Relaxed structures from a DFT study of gaseous WOBr2; name: dibromooxotungsten

They can include metastable forms and fragments. An ion may have rearranged or come apart. Learned potentials proposed many of the starting structures.

The neutral form of WOBr2 (2 Br, 1 O and 1 W atoms, triplet), relaxed in ωB97X-D3(BJ):
4
pbc="F F F"
W 0.062 -0.094 -0.112
O 0.713 -1.078 -1.294
Br 0.236 2.297 -0.379
Br -1.011 -1.125 1.785

The cation of WOBr2 (2 Br, 1 O and 1 W atoms, charge +1, doublet), relaxed in ωB97X-D3(BJ):
4
pbc="F F F"
W -0.273 -0.014 -0.189
O 0.398 -0.996 -1.335
Br 0.565 2.146 -0.273
Br -0.69 -1.135 1.797

The anion of WOBr2 (2 Br, 1 O and 1 W atoms, charge -1, doublet), relaxed in ωB97X-D3(BJ):
4
pbc="F F F"
W 0.038 -0.064 -0.078
O 0.631 -1.056 -1.305
Br 0.292 2.357 -0.461
Br -0.961 -1.238 1.844
